Relaxed surfaces of Sr4Pd5As3 (P-6m2)

Miller indices refer to the conventional cell with roughly a = 4.3 Å, c = 16.8 Å. A slab's termination, or an adsorbate's site, needn't be the most stable one. Unless it was free, the lattice is the bulk crystal's, which may come from another functional.

A (10-14) slab (12 As, 20 Pd and 16 Sr atoms), relaxed in r2SCAN with the first 24 atoms held:
48
Lattice="4.3195 0 0 0 23.1161 0 0 0 24.9605" pbc="T T F"
As 0 0.108 10.551
Pd 2.16 5.908 10.569
As 0 11.708 10.587
Pd 2.16 17.466 10.569
Sr 2.16 2.601 11.032
Sr 0 19.921 11.018
Sr 0 8.408 11.056
Sr 2.16 14.204 11.07
As 0 5.101 11.519
Pd 0 16.659 11.519
Pd 2.16 22.393 11.481
Pd 2.16 10.925 11.558
Pd 0 3.487 13.42
As 2.16 9.286 13.438
Pd 0 15.045 13.42
As 2.16 20.803 13.403
Sr 0 0.18 13.884
Sr 2.16 5.986 13.907
Sr 0 11.782 13.922
Sr 2.16 17.5 13.87
Pd 0 19.971 14.332
As 2.16 2.679 14.371
Pd 0 8.504 14.409
Pd 2.16 14.237 14.371
Pd 0 19.89 7.623
As 2.16 2.476 7.841
Pd 0 8.198 7.884
As 2.16 14.13 7.876
Sr 0 4.935 8.29
Sr 2.16 10.819 8.338
Sr 0 16.605 8.266
Sr 2.16 22.317 8.252
Pd 0 1.656 8.564
As 2.16 7.494 8.629
Pd 0 13.307 8.621
Pd 2.16 19.146 8.63
As 0 6.872 16.323
Pd 2.16 12.572 16.323
As 0 18.395 16.288
Pd 2.16 1.132 16.357
Sr 0 3.591 16.625
Sr 0 15.06 16.611
Sr 2.16 20.96 16.627
Sr 2.16 9.388 16.657
Pd 2.16 17.635 17.004
As 0 0.308 17.078
Pd 2.16 6.185 17.105
Pd 0 11.769 17.295

A (10-13) slab (12 As, 20 Pd and 16 Sr atoms), relaxed in r2SCAN with the first 17 atoms held:
48
Lattice="4.3195 0 0 2.1598 20.8901 0 0 0 28.2517" pbc="T T F"
Pd 4.32 17.541 11.907
Pd 2.16 6.761 12.433
Sr 4.32 9.304 12.574
Pd 2.16 11.866 12.728
As 4.32 1.013 13.207
Sr 2.16 3.548 13.343
As 4.32 6.091 13.484
Pd 4.32 16.201 14.01
Sr 2.16 18.695 14.12
Pd 2.16 0.316 14.241
As 2.16 10.499 14.814
Sr 4.32 13.038 14.952
Pd 2.16 15.531 15.062
Pd 4.32 4.751 15.588
Sr 2.16 7.294 15.729
Pd 4.32 9.856 15.883
As 4.32 19.893 16.362
Pd 4.32 20.273 7.577
Sr 4.32 1.656 8.093
As 2.16 14.556 8.66
Sr 4.32 17.033 8.707
Pd 2.16 19.592 8.67
Pd 4.32 8.684 9.443
Pd 4.32 13.842 9.486
Sr 2.16 11.336 9.559
As 2.16 3.086 9.98
Sr 4.32 5.55 10.329
As 2.16 8.106 10.3
Pd 2.16 18.208 10.813
Sr 4.32 20.706 10.952
Pd 4.32 2.349 11.084
As 4.32 12.55 11.642
Sr 2.16 15.04 11.858
Sr 4.32 1.549 16.431
As 2.16 4.058 16.658
Pd 2.16 14.104 17.197
Sr 4.32 16.653 17.396
Pd 2.16 19.202 17.422
As 4.32 8.509 18.001
Sr 2.16 11.046 17.984
Pd 4.32 13.475 18.304
Sr 4.32 5.316 18.745
Pd 2.16 2.845 18.834
Pd 2.16 7.939 18.873
As 2.16 17.988 19.546
Sr 4.32 20.545 19.533
As 4.32 2.139 19.616
Pd 4.32 17.588 20.465

A (11-28) slab (21 As, 35 Pd and 28 Sr atoms), relaxed in r2SCAN:
84
Lattice="7.4816 0 0 0 24.6776 0 0 0 24.7355" pbc="T T F"
Pd 2.444 21.781 7.598
Pd 4.992 21.802 7.65
Sr 3.708 0.068 7.78
Pd 4.922 2.956 7.83
As 2.558 3.276 7.783
Sr 3.718 6.251 7.901
As 4.919 9.433 7.905
As 2.576 15.592 7.899
Sr 3.676 18.659 7.851
Pd 2.552 9.134 7.973
Sr 3.772 12.415 8.012
Pd 4.948 15.318 8.044
Pd 1.277 1.666 9.084
Pd 6.236 20.134 9.09
Pd 1.22 20.175 9.123
As 6.302 1.548 9.227
Pd 6.203 7.823 9.194
Sr 7.478 23.186 9.165
Sr 0.022 4.663 9.333
Pd 1.301 14.018 9.285
As 1.174 7.733 9.386
Sr 0.016 17.018 9.354
Sr 7.46 10.838 9.474
As 6.323 13.896 9.459
Sr 3.723 21.705 10.623
Pd 4.973 0.063 10.701
As 2.45 0.175 10.728
Pd 2.476 18.636 10.74
Pd 5.008 18.626 10.734
Sr 3.768 3.189 10.835
As 5.035 6.342 10.831
Pd 2.512 6.258 10.866
As 2.463 12.503 10.938
Sr 3.718 9.379 10.968
Pd 4.983 12.473 10.997
Sr 3.756 15.545 10.963
Sr 0.017 20.18 12.209
Pd 1.238 23.239 12.213
As 6.244 23.266 12.227
Sr 7.479 1.68 12.297
As 1.225 4.778 12.368
Pd 6.239 4.778 12.368
Sr 7.479 7.876 12.439
Pd 1.257 17.117 12.368
Pd 6.231 17.117 12.368
Pd 1.238 10.995 12.522
As 6.244 10.968 12.508
Sr 0.017 14.054 12.527
Pd 4.983 21.761 13.738
Sr 3.718 0.177 13.767
Sr 3.756 18.689 13.773
As 2.463 21.731 13.797
As 5.035 3.214 13.905
Pd 2.512 3.298 13.87
Sr 3.768 6.368 13.9
As 2.45 9.381 14.007
Pd 4.973 9.493 14.034
Pd 2.476 15.598 13.995
Pd 5.008 15.607 14.002
Sr 3.723 12.528 14.112
As 1.174 1.823 15.349
As 6.323 20.337 15.277
Sr 7.46 23.395 15.261
Sr 0.022 4.893 15.403
Sr 0.016 17.216 15.381
Pd 6.203 1.733 15.541
As 6.302 8.008 15.509
Pd 1.301 20.216 15.45
Sr 7.478 11.048 15.57
Pd 1.22 14.059 15.612
Pd 6.236 14.1 15.646
Pd 1.277 7.89 15.652
Pd 4.948 18.916 16.691
Sr 3.772 21.819 16.723
As 4.919 0.123 16.831
Pd 2.552 0.422 16.763
Sr 3.718 3.305 16.834
As 2.576 18.641 16.836
Pd 4.922 6.6 16.906
Sr 3.676 15.575 16.884
As 2.558 6.28 16.953
Sr 3.708 9.488 16.956
Pd 4.992 12.432 17.086
Pd 2.444 12.453 17.137

A (0001) slab (6 As, 10 Pd and 8 Sr atoms), relaxed in r2SCAN with the first 14 atoms held:
24
Lattice="4.3195 0 0 0 7.4816 0 0 0 33.0197" pbc="T T F"
Sr 0 0 12.127
Sr 2.16 3.741 12.127
Pd 2.16 1.247 14.289
Pd 0 2.494 14.289
Pd 0 4.988 14.289
Pd 2.16 6.235 14.289
Sr 0 0 16.452
Sr 2.16 3.741 16.452
Pd 2.16 1.247 18.635
Pd 0 4.988 18.635
As 0 2.494 18.667
As 2.16 6.235 18.667
Sr 0 0 20.879
Sr 2.16 3.741 20.879
Sr 0 7.472 8.131
Pd 2.16 1.28 9.9
As 0 2.52 9.906
As 2.16 6.203 9.887
Pd 0 4.968 9.973
As 2.16 1.227 23.107
As 0 5.014 23.118
Pd 2.16 6.26 23.067
Pd 0 2.455 23.153
Sr 2.16 3.761 24.895
